Relaxed structures from a DFT study of these cases:
- a 2-atom Al cluster on bare tetragonal W2N(001), of the β-Mo2N type
- a single Al adatom on bare tetragonal W2N(001), of the β-Mo2N type
- a 3-atom Al cluster on bare tetragonal W2N(001), of the β-Mo2N type
- a 4-atom Al cluster on bare tetragonal W2N(001), of the β-Mo2N type
- a 5-atom Al cluster on bare tetragonal W2N(001), of the β-Mo2N type
- a 6-atom Al cluster on bare tetragonal W2N(001), of the β-Mo2N type

They can include metastable forms and reference structures, such as a clean host or a free molecule. Learned potentials proposed many of the starting structures, and made any amorphous part.

A slab (Al5N32W64, net moment 0.2 μB), relaxed in r2SCAN+rVV10 with the first 48 atoms held:
101
Lattice="12.1025 0 0 0 12.1025 0 0 0 24.8" pbc="T T F"
W 3.026 0 2
W 9.077 0 2
W 0 3.026 2
W 6.051 3.026 2
W 3.026 6.051 2
W 9.077 6.051 2
W 0 9.077 2
W 6.051 9.077 2
N 4.538 1.513 2.143
N 10.59 1.513 2.143
N 1.513 4.538 2.143
N 7.564 4.538 2.143
N 4.538 7.564 2.143
N 10.59 7.564 2.143
N 1.513 10.59 2.143
N 7.564 10.59 2.143
W 0 0 2.286
W 6.051 0 2.286
W 3.026 3.026 2.286
W 9.077 3.026 2.286
W 0 6.051 2.286
W 6.051 6.051 2.286
W 3.026 9.077 2.286
W 9.077 9.077 2.286
W 1.513 1.513 3.96
W 7.564 1.513 3.96
W 4.538 4.538 3.96
W 10.59 4.538 3.96
W 1.513 7.564 3.96
W 7.564 7.564 3.96
W 4.538 10.59 3.96
W 10.59 10.59 3.96
N 3.026 0 4.103
N 9.077 0 4.103
N 0 3.026 4.103
N 6.051 3.026 4.103
N 3.026 6.051 4.103
N 9.077 6.051 4.103
N 0 9.077 4.103
N 6.051 9.077 4.103
W 4.538 1.513 4.246
W 10.59 1.513 4.246
W 1.513 4.538 4.246
W 7.564 4.538 4.246
W 4.538 7.564 4.246
W 10.59 7.564 4.246
W 1.513 10.59 4.246
W 7.564 10.59 4.246
W 9.072 9.07 5.897
W 6.056 0.039 6.133
N 1.513 1.499 6.072
N 7.566 1.531 6.077
W 3.036 3.018 6.124
W 9.07 3.026 6.068
N 4.548 4.546 6.073
N 10.59 4.544 6.062
W 0.032 6.018 6.071
N 1.513 7.556 6.072
N 7.579 7.588 6.094
W 3.001 9.066 6.147
N 4.543 10.601 6.07
N 10.566 10.563 6.088
W 0.003 12.09 6.14
W 6.069 6.055 6.162
W 3.046 0.012 6.337
W 9.111 0.023 6.326
W 0.016 3.041 6.324
W 6.031 3.015 6.347
W 8.98 5.982 6.33
W 3.032 6.059 6.336
W 5.986 9.025 6.332
W 0.068 9.159 6.314
N 9.085 9.07 7.927
W 4.527 1.528 7.978
W 10.529 1.525 8.009
W 1.539 4.515 7.962
W 4.503 7.573 7.992
W 10.602 7.572 7.962
W 1.508 10.554 8.037
W 7.598 10.574 7.99
W 7.546 1.339 8.13
W 1.532 1.581 8.067
W 4.497 4.523 8.071
W 7.631 4.537 8.056
W 10.574 4.629 8.103
W 7.411 7.425 8.144
W 1.452 7.67 8.125
W 4.551 10.577 8.063
W 10.753 10.763 8.143
N 9.062 3.013 8.188
N 0.112 5.984 8.194
N 0.12 0.116 8.328
N 5.951 12.093 8.345
N 3.051 3.017 8.4
N 5.91 5.986 8.383
N 3.066 9.081 8.357
Al 9.127 6.149 9.708
Al 9.009 8.983 9.892
Al 11.94 8.984 9.877
Al 9.031 12.009 9.876
Al 10.596 10.627 11.3

A slab (Al5N32W64), relaxed in RPBE with the first 48 atoms held:
101
Lattice="12.1025 0 0 0 12.1025 0 0 0 24.8" pbc="T T F"
W 3.026 0 2
W 9.077 0 2
W 0 3.026 2
W 6.051 3.026 2
W 3.026 6.051 2
W 9.077 6.051 2
W 0 9.077 2
W 6.051 9.077 2
N 4.538 1.513 2.143
N 10.59 1.513 2.143
N 1.513 4.538 2.143
N 7.564 4.538 2.143
N 4.538 7.564 2.143
N 10.59 7.564 2.143
N 1.513 10.59 2.143
N 7.564 10.59 2.143
W 0 0 2.286
W 6.051 0 2.286
W 3.026 3.026 2.286
W 9.077 3.026 2.286
W 0 6.051 2.286
W 6.051 6.051 2.286
W 3.026 9.077 2.286
W 9.077 9.077 2.286
W 1.513 1.513 3.96
W 7.564 1.513 3.96
W 4.538 4.538 3.96
W 10.59 4.538 3.96
W 1.513 7.564 3.96
W 7.564 7.564 3.96
W 4.538 10.59 3.96
W 10.59 10.59 3.96
N 3.026 0 4.103
N 9.077 0 4.103
N 0 3.026 4.103
N 6.051 3.026 4.103
N 3.026 6.051 4.103
N 9.077 6.051 4.103
N 0 9.077 4.103
N 6.051 9.077 4.103
W 4.538 1.513 4.246
W 10.59 1.513 4.246
W 1.513 4.538 4.246
W 7.564 4.538 4.246
W 4.538 7.564 4.246
W 10.59 7.564 4.246
W 1.513 10.59 4.246
W 7.564 10.59 4.246
W 9.075 9.07 5.989
N 1.512 1.505 6.13
N 7.564 1.522 6.13
N 4.549 4.545 6.131
N 10.587 4.542 6.118
N 1.514 7.558 6.129
N 7.575 7.581 6.142
N 4.538 10.597 6.126
N 10.575 10.573 6.133
W 6.061 0.03 6.203
W 3.034 3.022 6.192
W 9.068 3.026 6.196
W 0.019 6.03 6.157
W 6.071 6.054 6.234
W 3.004 9.066 6.222
W -0.001 12.088 6.223
W 3.043 0.01 6.402
W 9.11 0.022 6.393
W 0.009 3.034 6.394
W 6.041 3.02 6.416
W 9.009 5.999 6.394
W 3.033 6.058 6.408
W 6.002 9.039 6.394
W 0.052 9.135 6.375
W 4.529 1.525 8.082
W 10.549 1.51 8.127
W 1.536 4.513 8.068
W 4.51 7.571 8.096
W 10.605 7.572 8.082
N 9.085 9.075 8.051
W 1.508 10.558 8.137
W 7.588 10.588 8.098
W 7.587 1.381 8.227
W 1.54 1.568 8.159
W 4.502 4.514 8.164
W 7.609 4.55 8.165
W 10.558 4.602 8.202
W 7.438 7.443 8.235
W 1.455 7.662 8.22
W 4.555 10.578 8.152
W 10.726 10.722 8.237
N 0.102 5.977 8.324
N 0.109 0.096 8.449
N 9.063 3.012 8.366
N 5.967 0.009 8.455
N 3.048 3.015 8.542
N 5.924 5.996 8.501
N 3.07 9.082 8.48
Al 9.13 6.141 9.882
Al 11.956 8.991 10.046
Al 9.042 12.006 10.043
Al 8.957 8.986 10.082
Al 10.576 10.591 11.553

A slab (Al6N32W64), relaxed in PBEsol with the first 48 atoms held:
102
Lattice="12.1025 0 0 0 12.1025 0 0 0 24.8" pbc="T T F"
W 3.026 0 2
W 9.077 0 2
W 0 3.026 2
W 6.051 3.026 2
W 3.026 6.051 2
W 9.077 6.051 2
W 0 9.077 2
W 6.051 9.077 2
N 4.538 1.513 2.143
N 10.59 1.513 2.143
N 1.513 4.538 2.143
N 7.564 4.538 2.143
N 4.538 7.564 2.143
N 10.59 7.564 2.143
N 1.513 10.59 2.143
N 7.564 10.59 2.143
W 0 0 2.286
W 6.051 0 2.286
W 3.026 3.026 2.286
W 9.077 3.026 2.286
W 0 6.051 2.286
W 6.051 6.051 2.286
W 3.026 9.077 2.286
W 9.077 9.077 2.286
W 1.513 1.513 3.96
W 7.564 1.513 3.96
W 4.538 4.538 3.96
W 10.59 4.538 3.96
W 1.513 7.564 3.96
W 7.564 7.564 3.96
W 4.538 10.59 3.96
W 10.59 10.59 3.96
N 3.026 0 4.103
N 9.077 0 4.103
N 0 3.026 4.103
N 6.051 3.026 4.103
N 3.026 6.051 4.103
N 9.077 6.051 4.103
N 0 9.077 4.103
N 6.051 9.077 4.103
W 4.538 1.513 4.246
W 10.59 1.513 4.246
W 1.513 4.538 4.246
W 7.564 4.538 4.246
W 4.538 7.564 4.246
W 10.59 7.564 4.246
W 1.513 10.59 4.246
W 7.564 10.59 4.246
W 12.093 0.01 5.886
W 3.041 9.061 5.866
N 1.497 1.501 6.077
N 7.558 1.504 6.065
W 9.087 3.016 6.116
N 4.535 4.538 6.058
N 10.599 4.545 6.065
W 6.083 6.02 6.075
N 1.53 7.59 6.114
N 7.565 7.567 6.058
N 4.512 10.572 6.114
N 10.602 10.605 6.077
W 3.024 3.027 6.155
W 0.011 6.058 6.16
W 9.076 9.079 6.155
W 6.044 12.092 6.16
W 3.1 0.093 6.309
W 0.021 3.038 6.31
W 6.068 3.04 6.311
W 2.959 6 6.302
W 9.063 6.034 6.31
W 12.01 9.003 6.309
W 6.103 9.143 6.302
W 9.065 12.082 6.31
N 12.085 0.018 7.907
N 3.037 9.065 7.896
W 1.525 10.577 7.885
W 10.596 1.506 7.964
W 7.616 1.562 8.048
W 7.59 4.513 7.96
W 10.54 4.487 8.048
W 1.554 4.559 8.045
W 4.535 7.568 7.97
W 7.544 10.548 8.044
W 4.514 1.522 8.052
W 1.599 1.586 8.12
W 4.503 4.607 8.094
W 7.495 7.599 8.094
W 10.581 7.588 8.051
W 10.517 10.503 8.12
N 6.145 5.958 8.201
W 1.324 7.406 8.155
W 4.696 10.779 8.155
N 6.179 0.129 8.328
N 3.072 3.072 8.304
N 11.974 5.924 8.328
N 9.03 9.03 8.304
N 9.084 3.018 8.368
Al 3.077 6.138 9.699
Al 5.965 9.025 9.698
Al 0.092 9.191 9.662
Al 2.912 12.01 9.662
Al 3.03 9.072 9.838
Al 12.07 0.033 9.873

A slab (Al6N32W64), relaxed in PBEsol with the first 48 atoms held:
102
Lattice="12.1025 0 0 0 12.1025 0 0 0 24.8" pbc="T T F"
W 3.026 0 2
W 9.077 0 2
W 0 3.026 2
W 6.051 3.026 2
W 3.026 6.051 2
W 9.077 6.051 2
W 0 9.077 2
W 6.051 9.077 2
N 4.538 1.513 2.143
N 10.59 1.513 2.143
N 1.513 4.538 2.143
N 7.564 4.538 2.143
N 4.538 7.564 2.143
N 10.59 7.564 2.143
N 1.513 10.59 2.143
N 7.564 10.59 2.143
W 0 0 2.286
W 6.051 0 2.286
W 3.026 3.026 2.286
W 9.077 3.026 2.286
W 0 6.051 2.286
W 6.051 6.051 2.286
W 3.026 9.077 2.286
W 9.077 9.077 2.286
W 1.513 1.513 3.96
W 7.564 1.513 3.96
W 4.538 4.538 3.96
W 10.59 4.538 3.96
W 1.513 7.564 3.96
W 7.564 7.564 3.96
W 4.538 10.59 3.96
W 10.59 10.59 3.96
N 3.026 0 4.103
N 9.077 0 4.103
N 0 3.026 4.103
N 6.051 3.026 4.103
N 3.026 6.051 4.103
N 9.077 6.051 4.103
N 0 9.077 4.103
N 6.051 9.077 4.103
W 4.538 1.513 4.246
W 10.59 1.513 4.246
W 1.513 4.538 4.246
W 7.564 4.538 4.246
W 4.538 7.564 4.246
W 10.59 7.564 4.246
W 1.513 10.59 4.246
W 7.564 10.59 4.246
W 12.079 0.008 5.882
W 3.049 9.069 5.882
N 1.484 1.481 6.094
N 7.563 1.504 6.058
W 3.024 3.023 6.139
W 9.075 3.046 6.107
N 4.536 4.522 6.061
N 10.592 4.555 6.061
W 6.053 6.03 6.107
W 0.002 6.053 6.139
N 1.542 7.596 6.094
N 7.565 7.572 6.058
N 4.531 10.575 6.081
N 10.597 10.604 6.08
W 9.091 9.092 6.154
W 6.038 12.086 6.154
W 3.116 0.075 6.3
W 0.009 3.02 6.304
W 6.086 3.049 6.309
W 9.042 6.027 6.309
W 3.017 6.057 6.304
W 12.012 9.001 6.3
W 6.093 9.12 6.304
W 9.035 12.058 6.304
N 3.061 9.092 7.911
W 1.513 10.59 7.902
N 12.067 12.087 7.911
W 4.558 1.492 8.043
W 7.596 1.523 8.041
W 10.6 1.498 7.987
W 7.564 4.539 7.968
W 4.528 7.579 7.986
W 7.532 7.555 8.041
W 10.569 7.584 8.042
W 7.564 10.589 7.989
W 1.689 1.64 8.131
W 10.582 4.422 8.101
W 1.513 4.538 8.071
W 4.547 4.655 8.101
W 1.337 7.436 8.131
W 10.476 10.45 8.123
W 4.653 10.73 8.123
N 9.008 3.034 8.296
N 3.172 3.086 8.254
N 6.12 6.042 8.295
N 11.956 5.991 8.254
N 6.176 0.046 8.369
N 8.953 9.031 8.369
Al 12.094 2.943 9.694
Al 3.034 6.133 9.694
Al 0.088 9.178 9.672
Al 2.938 12 9.672
Al 12.067 0.006 9.863
Al 3.059 9.07 9.863

A slab (Al6N32W64), relaxed in PBEsol with the first 48 atoms held:
102
Lattice="12.1025 0 0 0 12.1025 0 0 0 24.8" pbc="T T F"
W 3.026 0 2
W 9.077 0 2
W 0 3.026 2
W 6.051 3.026 2
W 3.026 6.051 2
W 9.077 6.051 2
W 0 9.077 2
W 6.051 9.077 2
N 4.538 1.513 2.143
N 10.59 1.513 2.143
N 1.513 4.538 2.143
N 7.564 4.538 2.143
N 4.538 7.564 2.143
N 10.59 7.564 2.143
N 1.513 10.59 2.143
N 7.564 10.59 2.143
W 0 0 2.286
W 6.051 0 2.286
W 3.026 3.026 2.286
W 9.077 3.026 2.286
W 0 6.051 2.286
W 6.051 6.051 2.286
W 3.026 9.077 2.286
W 9.077 9.077 2.286
W 1.513 1.513 3.96
W 7.564 1.513 3.96
W 4.538 4.538 3.96
W 10.59 4.538 3.96
W 1.513 7.564 3.96
W 7.564 7.564 3.96
W 4.538 10.59 3.96
W 10.59 10.59 3.96
N 3.026 0 4.103
N 9.077 0 4.103
N 0 3.026 4.103
N 6.051 3.026 4.103
N 3.026 6.051 4.103
N 9.077 6.051 4.103
N 0 9.077 4.103
N 6.051 9.077 4.103
W 4.538 1.513 4.246
W 10.59 1.513 4.246
W 1.513 4.538 4.246
W 7.564 4.538 4.246
W 4.538 7.564 4.246
W 10.59 7.564 4.246
W 1.513 10.59 4.246
W 7.564 10.59 4.246
W 0.002 0.002 5.895
N 1.498 1.498 6.075
N 7.567 1.515 6.057
W 3.021 3.02 6.139
W 9.053 3.056 6.096
N 4.535 4.535 6.061
N 10.589 4.537 6.063
W 12.098 6.044 6.118
W 6.051 6.051 6.109
N 1.515 7.567 6.057
N 7.572 7.572 6.062
W 3.056 9.053 6.096
W 9.078 9.078 6.145
N 4.537 10.589 6.063
N 10.614 10.614 6.112
W 6.044 12.098 6.118
W 3.075 0.068 6.29
W 6.061 3.034 6.309
W 0.068 3.075 6.29
W 9.075 6.043 6.313
W 3.034 6.061 6.309
W 12.041 9.021 6.312
W 6.043 9.075 6.313
W 9.021 12.041 6.311
N 0.03 0.03 7.921
W 4.536 1.478 8.023
W 10.611 1.514 7.97
W 1.478 4.536 8.023
W 4.576 4.577 8.047
W 7.543 4.568 7.959
W 4.568 7.543 7.959
W 7.517 7.517 8.048
W 10.642 7.543 8.036
W 1.514 10.611 7.97
W 7.542 10.642 8.036
W 7.624 1.498 8.09
W 1.664 1.664 8.127
W 10.641 4.441 8.101
W 1.498 7.624 8.09
W 10.404 10.404 8.149
W 4.441 10.641 8.101
N 6.037 0.011 8.246
N 8.99 3.116 8.228
N 0.011 6.037 8.246
N 3.116 8.99 8.228
N 3.134 3.134 8.312
N 8.947 8.947 8.314
N 6.045 6.046 8.378
Al 9.143 0.048 9.677
Al 0.048 9.143 9.677
Al 12.036 2.909 9.858
Al 2.909 12.036 9.858
Al 12.031 12.031 9.891
Al 1.516 1.516 11.316

A slab (Al6N32W64, net moment 0.1 μB), relaxed in r2SCAN+rVV10 with the first 48 atoms held:
102
Lattice="12.1025 0 0 0 12.1025 0 0 0 24.8" pbc="T T F"
W 3.026 0 2
W 9.077 0 2
W 0 3.026 2
W 6.051 3.026 2
W 3.026 6.051 2
W 9.077 6.051 2
W 0 9.077 2
W 6.051 9.077 2
N 4.538 1.513 2.143
N 10.59 1.513 2.143
N 1.513 4.538 2.143
N 7.564 4.538 2.143
N 4.538 7.564 2.143
N 10.59 7.564 2.143
N 1.513 10.59 2.143
N 7.564 10.59 2.143
W 0 0 2.286
W 6.051 0 2.286
W 3.026 3.026 2.286
W 9.077 3.026 2.286
W 0 6.051 2.286
W 6.051 6.051 2.286
W 3.026 9.077 2.286
W 9.077 9.077 2.286
W 1.513 1.513 3.96
W 7.564 1.513 3.96
W 4.538 4.538 3.96
W 10.59 4.538 3.96
W 1.513 7.564 3.96
W 7.564 7.564 3.96
W 4.538 10.59 3.96
W 10.59 10.59 3.96
N 3.026 0 4.103
N 9.077 0 4.103
N 0 3.026 4.103
N 6.051 3.026 4.103
N 3.026 6.051 4.103
N 9.077 6.051 4.103
N 0 9.077 4.103
N 6.051 9.077 4.103
W 4.538 1.513 4.246
W 10.59 1.513 4.246
W 1.513 4.538 4.246
W 7.564 4.538 4.246
W 4.538 7.564 4.246
W 10.59 7.564 4.246
W 1.513 10.59 4.246
W 7.564 10.59 4.246
W 12.089 0.014 5.861
W 3.043 9.059 5.852
N 1.489 1.491 6.087
N 7.556 1.501 6.07
W 9.086 3.016 6.122
N 4.537 4.537 6.063
N 10.601 4.547 6.07
W 6.087 6.015 6.056
N 1.533 7.597 6.124
N 7.566 7.566 6.062
N 4.505 10.57 6.124
N 10.611 10.613 6.087
W 3.02 3.027 6.156
W 0.018 6.059 6.168
W 9.075 9.083 6.156
W 6.043 12.085 6.168
W 3.118 0.117 6.335
W 0.025 3.045 6.329
W 6.07 3.038 6.329
W 2.944 5.984 6.32
W 9.064 6.032 6.329
W 11.986 8.984 6.334
W 6.119 9.159 6.32
W 9.057 12.078 6.329
N 12.089 0.013 7.89
N 3.039 9.064 7.887
W 1.522 10.58 7.888
W 10.601 1.502 7.967
W 7.589 4.513 7.961
W 4.537 7.566 7.978
W 4.512 1.518 8.066
W 1.607 1.601 8.136
W 7.622 1.568 8.059
W 10.534 4.481 8.059
W 1.563 4.568 8.064
W 4.491 4.619 8.108
W 7.483 7.612 8.108
W 10.584 7.59 8.066
W 7.535 10.54 8.063
W 10.502 10.496 8.136
N 6.146 5.956 8.185
W 1.317 7.4 8.173
W 4.703 10.785 8.173
N 3.082 3.08 8.322
N 9.023 9.021 8.322
N 6.191 0.142 8.352
N 9.085 3.017 8.396
N 11.96 5.911 8.353
Al 3.085 6.15 9.724
Al 5.952 9.017 9.724
Al 0.1 9.203 9.667
Al 2.899 12.002 9.666
Al 12.071 0.032 9.846
Al 3.029 9.074 9.812

A slab (Al6N32W64), relaxed in RPBE with the first 48 atoms held:
102
Lattice="12.1025 0 0 0 12.1025 0 0 0 24.8" pbc="T T F"
W 3.026 0 2
W 9.077 0 2
W 0 3.026 2
W 6.051 3.026 2
W 3.026 6.051 2
W 9.077 6.051 2
W 0 9.077 2
W 6.051 9.077 2
N 4.538 1.513 2.143
N 10.59 1.513 2.143
N 1.513 4.538 2.143
N 7.564 4.538 2.143
N 4.538 7.564 2.143
N 10.59 7.564 2.143
N 1.513 10.59 2.143
N 7.564 10.59 2.143
W 0 0 2.286
W 6.051 0 2.286
W 3.026 3.026 2.286
W 9.077 3.026 2.286
W 0 6.051 2.286
W 6.051 6.051 2.286
W 3.026 9.077 2.286
W 9.077 9.077 2.286
W 1.513 1.513 3.96
W 7.564 1.513 3.96
W 4.538 4.538 3.96
W 10.59 4.538 3.96
W 1.513 7.564 3.96
W 7.564 7.564 3.96
W 4.538 10.59 3.96
W 10.59 10.59 3.96
N 3.026 0 4.103
N 9.077 0 4.103
N 0 3.026 4.103
N 6.051 3.026 4.103
N 3.026 6.051 4.103
N 9.077 6.051 4.103
N 0 9.077 4.103
N 6.051 9.077 4.103
W 4.538 1.513 4.246
W 10.59 1.513 4.246
W 1.513 4.538 4.246
W 7.564 4.538 4.246
W 4.538 7.564 4.246
W 10.59 7.564 4.246
W 1.513 10.59 4.246
W 7.564 10.59 4.246
W 12.094 0.008 5.949
W 3.04 9.063 5.929
N 1.498 1.503 6.139
N 7.557 1.503 6.128
N 4.537 4.536 6.118
N 10.6 4.545 6.128
N 7.566 7.566 6.117
N 10.599 10.604 6.139
W 3.027 3.029 6.242
W 9.089 3.013 6.187
W 6.071 6.031 6.151
W 0.013 6.057 6.248
N 1.532 7.588 6.181
W 9.074 9.076 6.241
N 4.515 10.571 6.181
W 6.045 12.089 6.248
W 3.098 0.087 6.388
W 0.02 3.037 6.397
W 6.063 3.033 6.396
W 2.964 5.997 6.383
W 9.07 6.04 6.396
W 12.016 9.005 6.388
W 6.105 9.139 6.383
W 9.066 12.082 6.397
N 12.088 0.015 8.011
N 3.04 9.062 8.006
W 1.524 10.578 7.991
W 10.596 1.507 8.076
W 7.593 4.51 8.063
W 4.539 7.564 8.097
W 4.509 1.505 8.166
W 1.602 1.569 8.227
W 7.615 1.564 8.152
W 10.538 4.488 8.152
W 1.553 4.564 8.161
W 4.496 4.612 8.205
W 7.491 7.607 8.205
W 10.598 7.593 8.166
W 7.539 10.549 8.161
W 10.534 10.501 8.227
N 6.15 5.953 8.335
W 1.342 7.421 8.269
W 4.682 10.761 8.269
N 3.071 3.068 8.444
N 9.035 9.032 8.443
N 6.179 0.127 8.475
N 9.083 3.019 8.537
N 11.975 5.924 8.475
Al 3.088 6.132 9.898
Al 5.971 9.015 9.897
Al 0.113 9.211 9.872
Al 2.892 11.989 9.872
Al 12.063 0.039 10.038
Al 3.016 9.086 10.01

A slab (Al6N32W64, net moment 0.2 μB), relaxed in r2SCAN+rVV10 with the first 48 atoms held:
102
Lattice="12.1025 0 0 0 12.1025 0 0 0 24.8" pbc="T T F"
W 3.026 0 2
W 9.077 0 2
W 0 3.026 2
W 6.051 3.026 2
W 3.026 6.051 2
W 9.077 6.051 2
W 0 9.077 2
W 6.051 9.077 2
N 4.538 1.513 2.143
N 10.59 1.513 2.143
N 1.513 4.538 2.143
N 7.564 4.538 2.143
N 4.538 7.564 2.143
N 10.59 7.564 2.143
N 1.513 10.59 2.143
N 7.564 10.59 2.143
W 0 0 2.286
W 6.051 0 2.286
W 3.026 3.026 2.286
W 9.077 3.026 2.286
W 0 6.051 2.286
W 6.051 6.051 2.286
W 3.026 9.077 2.286
W 9.077 9.077 2.286
W 1.513 1.513 3.96
W 7.564 1.513 3.96
W 4.538 4.538 3.96
W 10.59 4.538 3.96
W 1.513 7.564 3.96
W 7.564 7.564 3.96
W 4.538 10.59 3.96
W 10.59 10.59 3.96
N 3.026 0 4.103
N 9.077 0 4.103
N 0 3.026 4.103
N 6.051 3.026 4.103
N 3.026 6.051 4.103
N 9.077 6.051 4.103
N 0 9.077 4.103
N 6.051 9.077 4.103
W 4.538 1.513 4.246
W 10.59 1.513 4.246
W 1.513 4.538 4.246
W 7.564 4.538 4.246
W 4.538 7.564 4.246
W 10.59 7.564 4.246
W 1.513 10.59 4.246
W 7.564 10.59 4.246
W 0.001 0.001 5.878
N 1.491 1.491 6.086
N 7.564 1.518 6.061
W 3.019 3.019 6.142
W 9.051 3.058 6.088
N 4.532 4.532 6.066
N 10.585 4.539 6.067
W 12.097 6.042 6.111
W 6.051 6.051 6.115
N 1.518 7.564 6.061
N 7.574 7.574 6.066
W 3.058 9.051 6.088
N 4.539 10.584 6.067
N 10.618 10.617 6.123
W 6.042 12.097 6.111
W 9.081 9.081 6.151
W 3.088 0.079 6.309
W 6.061 3.037 6.328
W 0.079 3.088 6.31
W 9.074 6.045 6.335
W 3.037 6.061 6.328
W 12.03 9.005 6.334
W 6.045 9.074 6.335
W 9.005 12.03 6.334
N 0.032 0.032 7.912
W 4.533 1.473 8.031
W 10.61 1.512 7.978
W 1.473 4.534 8.031
W 7.543 4.57 7.962
W 4.57 7.543 7.962
W 1.511 10.611 7.977
W 7.636 1.49 8.105
W 1.678 1.678 8.144
W 10.655 4.421 8.118
W 4.584 4.584 8.059
W 7.513 7.513 8.061
W 10.653 7.545 8.05
W 1.49 7.637 8.105
W 4.421 10.655 8.118
W 7.545 10.653 8.05
N 8.983 3.121 8.232
N 3.121 8.983 8.232
W 10.395 10.396 8.166
N 6.034 0.012 8.251
N 3.149 3.149 8.334
N 0.012 6.035 8.251
N 8.934 8.934 8.336
N 6.047 6.046 8.417
Al 9.152 0.051 9.703
Al 0.05 9.153 9.702
Al 12.025 2.889 9.897
Al 2.889 12.024 9.898
Al 12.04 12.042 9.868
Al 1.502 1.502 11.327

A slab (Al6N32W64), relaxed in RPBE with the first 48 atoms held:
102
Lattice="12.1025 0 0 0 12.1025 0 0 0 24.8" pbc="T T F"
W 3.026 0 2
W 9.077 0 2
W 0 3.026 2
W 6.051 3.026 2
W 3.026 6.051 2
W 9.077 6.051 2
W 0 9.077 2
W 6.051 9.077 2
N 4.538 1.513 2.143
N 10.59 1.513 2.143
N 1.513 4.538 2.143
N 7.564 4.538 2.143
N 4.538 7.564 2.143
N 10.59 7.564 2.143
N 1.513 10.59 2.143
N 7.564 10.59 2.143
W 0 0 2.286
W 6.051 0 2.286
W 3.026 3.026 2.286
W 9.077 3.026 2.286
W 0 6.051 2.286
W 6.051 6.051 2.286
W 3.026 9.077 2.286
W 9.077 9.077 2.286
W 1.513 1.513 3.96
W 7.564 1.513 3.96
W 4.538 4.538 3.96
W 10.59 4.538 3.96
W 1.513 7.564 3.96
W 7.564 7.564 3.96
W 4.538 10.59 3.96
W 10.59 10.59 3.96
N 3.026 0 4.103
N 9.077 0 4.103
N 0 3.026 4.103
N 6.051 3.026 4.103
N 3.026 6.051 4.103
N 9.077 6.051 4.103
N 0 9.077 4.103
N 6.051 9.077 4.103
W 4.538 1.513 4.246
W 10.59 1.513 4.246
W 1.513 4.538 4.246
W 7.564 4.538 4.246
W 4.538 7.564 4.246
W 10.59 7.564 4.246
W 1.513 10.59 4.246
W 7.564 10.59 4.246
W 0.002 0.002 5.96
N 1.497 1.497 6.135
N 7.565 1.515 6.116
N 4.533 4.533 6.123
N 10.587 4.538 6.124
N 1.515 7.565 6.117
N 7.572 7.572 6.124
N 4.537 10.587 6.124
W 3.018 3.018 6.224
W 9.062 3.045 6.169
W 12.095 6.046 6.207
W 6.052 6.052 6.176
W 3.045 9.062 6.17
W 9.082 9.082 6.233
N 10.612 10.612 6.175
W 6.046 12.095 6.207
W 3.08 0.066 6.372
W 6.058 3.032 6.394
W 0.066 3.08 6.372
W 9.079 6.048 6.4
W 3.032 6.058 6.394
W 12.044 9.019 6.394
W 6.048 9.079 6.4
W 9.019 12.044 6.394
N 0.015 0.014 8.029
W 4.528 1.481 8.135
W 10.599 1.513 8.092
W 1.481 4.528 8.135
W 4.58 4.58 8.15
W 7.54 4.571 8.065
W 4.571 7.54 8.065
W 1.513 10.599 8.092
W 7.623 1.484 8.199
W 1.651 1.651 8.239
W 10.654 4.439 8.213
W 7.513 7.513 8.153
W 1.484 7.623 8.199
W 10.638 7.556 8.157
W 7.556 10.638 8.157
W 4.439 10.654 8.213
W 10.428 10.428 8.261
N 6.036 0.01 8.392
N 8.984 3.12 8.355
N 0.01 6.035 8.392
N 3.12 8.984 8.355
N 3.134 3.133 8.455
N 8.949 8.948 8.456
N 6.045 6.045 8.561
Al 9.139 0.056 9.875
Al 0.056 9.139 9.875
Al 12.028 2.899 10.051
Al 2.899 12.028 10.051
Al 12.04 12.039 10.056
Al 1.507 1.507 11.561
